Relaxed structures: Pd(111) on GeO2(0001) (quartz structure)

The metal film is strained to fit the substrate, and the learned potential PET-MAD placed it. DFT then relaxed the substrate's upper half and the film's two nearest planes, with the rest of the film rigid.

The interface (36 Ge, 72 O and 52 Pd atoms), relaxed in r2SCAN+rVV10:
160
Lattice="-4.9238 8.5282 0 -9.8475 0 0 0 0 34.9262" pbc="T T F"
O -6.959 0.789 5.5
O -2.035 0.789 5.5
O -9.421 5.053 5.5
O -4.497 5.053 5.5
O -9.351 2.244 5.597
O -4.427 2.244 5.597
O -11.813 6.509 5.597
O -6.889 6.509 5.597
O -11.84 3.699 5.665
O -6.916 3.699 5.665
O -14.302 7.963 5.665
O -9.378 7.963 5.665
Ge -8.541 0.853 6.218
Ge -3.617 0.853 6.218
Ge -8.571 3.692 6.151
Ge -3.647 3.692 6.151
Ge -11.003 5.117 6.218
Ge -6.079 5.117 6.218
Ge -11.033 7.956 6.151
Ge -6.109 7.956 6.151
O -8.588 3.722 7.902
O -3.665 3.722 7.902
O -11.05 7.986 7.902
O -6.127 7.986 7.902
O -8.482 0.937 7.98
O -3.558 0.937 7.98
O -10.943 5.201 7.98
O -6.02 5.201 7.98
Ge -9.952 4.102 8.916
Ge -5.029 4.102 8.916
Ge -12.414 8.366 8.916
Ge -7.49 8.366 8.916
O -10.998 2.77 9.336
O -6.074 2.77 9.336
O -13.46 7.034 9.336
O -8.536 7.034 9.336
O -6.797 0.345 10.434
O -1.874 0.345 10.434
O -9.259 4.609 10.434
O -4.335 4.609 10.434
Ge -6.03 1.857 10.822
Ge -1.106 1.857 10.822
Ge -8.492 6.122 10.822
Ge -3.568 6.122 10.822
O -9.293 1.641 11.302
O -4.37 1.641 11.302
O -11.755 5.905 11.302
O -6.831 5.905 11.302
O -6.832 2.592 12.193
O -1.908 2.592 12.193
O -9.293 6.856 12.193
O -4.37 6.856 12.193
Ge -8.486 2.358 12.684
Ge -3.562 2.358 12.684
Ge -10.948 6.622 12.684
Ge -6.024 6.622 12.684
O -9.055 3.915 13.22
O -4.116 3.915 13.24
O -11.51 8.178 13.233
O -6.568 8.186 13.235
O -8.692 1.292 14.06
O -3.771 1.283 14.054
O -6.233 5.55 14.055
O -11.159 5.551 14.057
Ge -10.14 4.231 14.556
Ge -5.206 4.243 14.57
Ge -12.595 8.505 14.568
Ge -7.659 8.509 14.565
O -8.569 7.069 14.934
O -11.06 2.808 14.96
O -6.141 2.825 14.961
O -13.534 7.092 14.965
O -9.339 4.653 16.046
O -6.882 0.405 16.063
O -1.971 0.414 16.074
O -4.434 4.681 16.072
Ge -8.684 6.218 16.448
Ge -6.232 1.97 16.476
Ge -1.313 1.977 16.491
Ge -3.798 6.253 16.488
O -9.708 1.645 17.42
O -4.758 1.662 17.376
O -12.193 5.942 17.417
O -7.242 5.882 17.387
O -7.228 2.929 17.534
O -2.287 2.987 17.523
O -9.695 7.213 17.457
O -4.797 7.239 17.522
Ge -4.795 1.535 19.13
Ge -7.293 5.789 19.142
Ge -9.74 1.551 19.176
Ge -12.228 5.817 19.172
Ge -9.742 7.197 19.205
Ge -7.252 2.92 19.286
Ge -2.336 2.953 19.277
Ge -4.833 7.214 19.274
O -5.65 0.113 19.663
O -8.098 4.362 19.73
O -3.195 4.383 19.731
O -10.596 5.783 19.746
O -0.728 0.132 19.752
O -8.128 1.51 19.811
O -3.181 1.507 19.752
O -5.682 5.783 19.777
O -8.127 7.152 19.842
O -10.563 2.907 19.907
O -5.625 2.87 19.892
O -13.064 7.158 19.912
Pd -0.877 0.563 22.634
Pd -8.068 1.229 22.627
Pd -9.971 3.197 22.627
Pd -4.659 4.507 22.64
Pd -9.209 5.82 22.649
Pd -13.74 7.129 22.645
Pd -11.093 7.792 22.641
Pd -8.446 8.44 22.64
Pd -5.419 1.889 22.651
Pd -2.772 2.535 22.659
Pd -7.319 3.856 22.653
Pd -11.855 5.161 22.661
Pd -6.552 6.47 22.654
Pd -5.036 0.355 24.916
Pd -2.385 1.003 24.922
Pd -9.585 1.664 24.908
Pd -6.938 2.32 24.919
Pd -4.283 2.978 24.926
Pd -11.478 3.629 24.924
Pd -8.835 4.286 24.919
Pd -6.176 4.942 24.924
Pd -3.526 5.601 24.923
Pd -10.722 6.262 24.922
Pd -8.069 6.91 24.921
Pd -5.413 7.568 24.917
Pd -12.613 8.23 24.918
Pd -9.206 0.134 27.174
Pd -6.555 0.79 27.174
Pd -3.904 1.446 27.174
Pd -1.252 2.102 27.174
Pd -8.449 2.758 27.174
Pd -5.797 3.414 27.174
Pd -3.146 4.07 27.174
Pd -10.342 4.726 27.174
Pd -7.691 5.382 27.174
Pd -5.04 6.038 27.174
Pd -12.236 6.694 27.174
Pd -9.585 7.35 27.174
Pd -6.934 8.006 27.174
Pd -0.874 0.571 29.42
Pd -8.07 1.227 29.42
Pd -5.419 1.883 29.42
Pd -2.767 2.539 29.42
Pd -9.964 3.195 29.42
Pd -7.312 3.851 29.42
Pd -4.661 4.507 29.42
Pd -11.857 5.163 29.42
Pd -9.206 5.819 29.42
Pd -6.555 6.475 29.42
Pd -13.751 7.131 29.42
Pd -11.1 7.787 29.42
Pd -8.449 8.443 29.42

The substrate's slab alone (36 Ge and 72 O atoms), relaxed in r2SCAN+rVV10:
108
Lattice="-4.9238 8.5282 0 -9.8475 0 0 0 0 34.9262" pbc="T T F"
O -6.959 0.789 5.5
O -2.035 0.789 5.5
O -9.421 5.053 5.5
O -4.497 5.053 5.5
O -9.351 2.244 5.597
O -4.427 2.244 5.597
O -11.813 6.509 5.597
O -6.889 6.509 5.597
O -11.84 3.699 5.665
O -6.916 3.699 5.665
O -14.302 7.963 5.665
O -9.378 7.963 5.665
Ge -8.541 0.853 6.218
Ge -3.617 0.853 6.218
Ge -8.571 3.692 6.151
Ge -3.647 3.692 6.151
Ge -11.003 5.117 6.218
Ge -6.079 5.117 6.218
Ge -11.033 7.956 6.151
Ge -6.109 7.956 6.151
O -8.588 3.722 7.902
O -3.665 3.722 7.902
O -11.05 7.986 7.902
O -6.127 7.986 7.902
O -8.482 0.937 7.98
O -3.558 0.937 7.98
O -10.943 5.201 7.98
O -6.02 5.201 7.98
Ge -9.952 4.102 8.916
Ge -5.029 4.102 8.916
Ge -12.414 8.366 8.916
Ge -7.49 8.366 8.916
O -10.998 2.77 9.336
O -6.074 2.77 9.336
O -13.46 7.034 9.336
O -8.536 7.034 9.336
O -6.797 0.345 10.434
O -1.874 0.345 10.434
O -9.259 4.609 10.434
O -4.335 4.609 10.434
Ge -6.03 1.857 10.822
Ge -1.106 1.857 10.822
Ge -8.492 6.122 10.822
Ge -3.568 6.122 10.822
O -9.293 1.641 11.302
O -4.37 1.641 11.302
O -11.755 5.905 11.302
O -6.831 5.905 11.302
O -6.832 2.592 12.193
O -1.908 2.592 12.193
O -9.293 6.856 12.193
O -4.37 6.856 12.193
Ge -8.486 2.358 12.684
Ge -3.562 2.358 12.684
Ge -10.948 6.622 12.684
Ge -6.024 6.622 12.684
O -9.038 3.921 13.228
O -4.114 3.921 13.228
O -11.5 8.185 13.228
O -6.576 8.185 13.228
O -8.694 1.288 14.056
O -3.771 1.288 14.056
O -11.156 5.552 14.056
O -6.233 5.552 14.056
Ge -10.129 4.241 14.562
Ge -5.205 4.241 14.562
Ge -12.591 8.505 14.562
Ge -7.667 8.505 14.562
O -11.048 2.812 14.946
O -6.124 2.812 14.946
O -13.51 7.076 14.946
O -8.586 7.076 14.946
O -6.885 0.406 16.061
O -1.961 0.406 16.061
O -9.347 4.67 16.061
O -4.423 4.67 16.061
Ge -6.236 1.974 16.47
Ge -1.312 1.974 16.47
Ge -8.698 6.238 16.47
Ge -3.774 6.238 16.47
O -9.717 1.66 17.41
O -4.793 1.66 17.41
O -12.179 5.924 17.41
O -7.255 5.924 17.41
O -7.247 2.967 17.482
O -2.323 2.967 17.482
O -9.709 7.231 17.482
O -4.785 7.231 17.482
Ge -9.763 1.561 19.169
Ge -4.839 1.561 19.169
Ge -7.288 2.956 19.231
Ge -2.364 2.956 19.231
Ge -12.225 5.825 19.169
Ge -7.301 5.825 19.169
Ge -9.749 7.22 19.231
Ge -4.826 7.22 19.231
O -5.647 0.127 19.721
O -0.724 0.127 19.721
O -8.109 4.391 19.721
O -3.186 4.391 19.721
O -8.151 1.556 19.785
O -3.227 1.556 19.785
O -10.613 5.82 19.785
O -5.689 5.82 19.785
O -10.611 2.896 19.889
O -5.687 2.896 19.889
O -13.073 7.16 19.889
O -8.149 7.16 19.889

The strained film alone (52 Pd atoms), relaxed in r2SCAN+rVV10:
52
Lattice="-4.9238 8.5282 0 -9.8475 0 0 0 0 34.9262" pbc="T T F"
Pd -0.87 0.581 22.027
Pd -8.066 1.238 22.027
Pd -5.415 1.893 22.027
Pd -2.763 2.55 22.027
Pd -9.96 3.206 22.027
Pd -7.308 3.862 22.027
Pd -4.657 4.518 22.027
Pd -11.853 5.174 22.027
Pd -9.202 5.83 22.027
Pd -6.551 6.486 22.027
Pd -13.747 7.142 22.027
Pd -11.096 7.798 22.027
Pd -8.444 8.454 22.027
Pd -5.037 0.363 24.316
Pd -2.386 1.018 24.316
Pd -9.582 1.675 24.316
Pd -6.931 2.331 24.316
Pd -4.28 2.987 24.316
Pd -11.476 3.643 24.316
Pd -8.825 4.299 24.316
Pd -6.174 4.955 24.316
Pd -3.522 5.611 24.316
Pd -10.718 6.267 24.316
Pd -8.067 6.923 24.316
Pd -5.416 7.579 24.316
Pd -12.612 8.235 24.316
Pd -9.203 0.145 26.572
Pd -6.552 0.801 26.572
Pd -3.901 1.457 26.572
Pd -1.25 2.113 26.572
Pd -8.446 2.769 26.572
Pd -5.795 3.425 26.572
Pd -3.143 4.081 26.572
Pd -10.34 4.737 26.572
Pd -7.688 5.393 26.572
Pd -5.037 6.049 26.572
Pd -12.233 6.705 26.572
Pd -9.582 7.361 26.572
Pd -6.931 8.017 26.572
Pd -0.871 0.582 28.819
Pd -8.067 1.239 28.819
Pd -5.416 1.895 28.819
Pd -2.765 2.55 28.819
Pd -9.961 3.207 28.819
Pd -7.31 3.863 28.819
Pd -4.658 4.519 28.819
Pd -11.855 5.175 28.819
Pd -9.203 5.831 28.819
Pd -6.552 6.487 28.819
Pd -13.748 7.143 28.819
Pd -11.097 7.799 28.819
Pd -8.446 8.455 28.819
